Relaxed structures: P-3m1 Sc2C(0001) on Pm-3m CoGa(110)

5 cells of Sc2C(0001) on 4 of CoGa(110), with [1-100] along [001]; the film is strained by −1.4% and −3.4% in the plane and +0.4% along its normal. The learned potential PET-MAD placed the film on the substrate, for up to three pairs of terminations. DFT then relaxed up to 6 Å on each side of the interface, with the rest of the substrate held and the rest of the film rigid, and the same atoms of each slab alone.

The interface (15 C, 24 Co, 24 Ga and 30 Sc atoms), relaxed in r2SCAN+rVV10:
93
Lattice="-5.6716 0 0 -2.8358 -8.0208 0 0 0 40.32" pbc="T T F"
Ga -4.256 -4.01 7.086
Ga -1.42 -4.01 7.086
Ga -4.256 0.001 7.086
Ga -1.42 0.001 7.086
Co -5.672 -6.016 7.372
Co -2.837 -6.016 7.372
Co -5.672 -2.005 7.372
Co -2.837 -2.005 7.372
Ga -7.09 -6.017 9.26
Ga -4.254 -6.017 9.26
Co -5.673 -4.013 9.295
Co -2.837 -4.013 9.295
Ga -4.254 -2.007 9.26
Ga -1.419 -2.007 9.26
Co -2.837 -0.003 9.295
Co -0.001 -0.003 9.295
Co -5.671 -6.016 11.275
Co -2.835 -6.016 11.275
Ga -4.254 -4.01 11.253
Ga -1.418 -4.01 11.253
Co -5.671 -2.006 11.275
Co -2.835 -2.006 11.275
Ga -4.254 0 11.253
Ga -1.418 0 11.253
Co -5.672 -8.019 13.263
Ga -7.091 -6.016 13.266
Ga -4.255 -6.016 13.267
Co -5.673 -4.011 13.272
Co -2.835 -4.011 13.257
Ga -4.255 -2.006 13.268
Ga -1.419 -2.006 13.265
Co -0.001 -0.002 13.266
Co -5.677 -6.021 15.248
Co -2.837 -6.01 15.238
Co -2.835 -2.009 15.236
Ga -4.228 -4.011 15.286
Ga -1.437 -4.011 15.297
Co -5.679 -2.004 15.251
Ga -4.246 0 15.289
Ga -1.42 -0.002 15.293
Co -8.489 -7.978 17.244
Co -5.647 -4.021 17.2
Ga -7.09 -6.004 17.337
Ga -4.293 -6.032 17.313
Co -2.829 -4 17.332
Ga -4.303 -1.997 17.307
Ga -1.403 -2.013 17.347
Co -2.825 -0.046 17.275
Sc -5.846 -7.135 19.748
Sc -5.861 -3.896 19.737
Sc -5.85 -0.646 19.743
Sc -3.003 -5.46 19.763
Sc -3.004 -2.304 19.771
C -3.967 -7.095 21.001
C -6.804 -5.492 20.983
C -3.968 -3.889 21.023
C -1.133 -2.285 20.975
C -3.967 -0.683 21.01
Sc -7.75 -7.09 22.237
Sc -4.919 -5.497 22.233
Sc -2.076 -3.887 22.248
Sc -4.92 -2.28 22.232
Sc -2.077 -0.683 22.241
Sc -3.891 -7.192 25.279
Sc -6.726 -5.588 25.279
Sc -3.891 -3.983 25.279
Sc -1.055 -2.379 25.279
Sc -3.891 -0.775 25.279
C -7.674 -7.194 26.533
C -4.838 -5.59 26.533
C -2.002 -3.986 26.533
C -4.838 -2.382 26.533
C -2.002 -0.778 26.533
Sc -5.788 -7.194 27.78
Sc -2.952 -5.59 27.78
Sc -5.788 -3.986 27.78
Sc -2.952 -2.382 27.78
Sc -5.788 -0.777 27.78
Sc -3.903 -7.198 30.812
Sc -6.738 -5.593 30.812
Sc -3.902 -3.989 30.812
Sc -1.067 -2.385 30.812
Sc -3.902 -0.781 30.812
C -7.687 -7.2 32.092
C -4.851 -5.596 32.092
C -2.015 -3.992 32.092
C -4.851 -2.388 32.092
C -2.015 -0.784 32.092
Sc -5.8 -7.2 33.293
Sc -2.964 -5.595 33.293
Sc -5.8 -3.991 33.293
Sc -2.964 -2.387 33.293
Sc -5.8 -0.783 33.293

The strained slab of P-3m1 Sc2C(0001) alone (15 C and 30 Sc atoms), relaxed in r2SCAN+rVV10:
45
Lattice="-5.6716 0 0 -2.8358 -8.0208 0 0 0 26.88" pbc="T T F"
Sc -5.68 -7.417 6.699
Sc -2.845 -5.813 6.699
Sc -5.68 -4.209 6.699
Sc -2.845 -2.605 6.699
Sc -5.68 -1 6.699
C -3.794 -7.417 7.843
C -6.629 -5.813 7.843
C -3.794 -4.209 7.843
C -0.958 -2.605 7.843
C -3.794 -1.001 7.843
Sc -7.575 -7.422 9.169
Sc -4.739 -5.818 9.169
Sc -1.904 -4.214 9.169
Sc -4.739 -2.609 9.169
Sc -1.904 -1.005 9.169
Sc -3.739 -7.468 12.163
Sc -6.574 -5.863 12.163
Sc -3.739 -4.259 12.163
Sc -6.574 -2.655 12.163
Sc -3.739 -1.051 12.163
C -7.522 -7.47 13.417
C -4.686 -5.866 13.417
C -1.85 -4.262 13.417
C -4.686 -2.658 13.417
C -1.85 -1.053 13.417
Sc -5.636 -7.47 14.664
Sc -2.8 -5.866 14.664
Sc -5.636 -4.262 14.664
Sc -2.8 -2.658 14.664
Sc -5.636 -1.053 14.664
Sc -3.75 -7.473 17.696
Sc -6.586 -5.869 17.696
Sc -3.75 -4.265 17.696
Sc -6.586 -2.661 17.696
Sc -3.75 -1.057 17.696
C -7.535 -7.476 18.976
C -4.699 -5.872 18.976
C -1.863 -4.268 18.976
C -4.699 -2.664 18.976
C -1.863 -1.06 18.976
Sc -5.648 -7.475 20.177
Sc -2.812 -5.871 20.177
Sc -5.648 -4.267 20.177
Sc -2.812 -2.663 20.177
Sc -5.648 -1.059 20.177
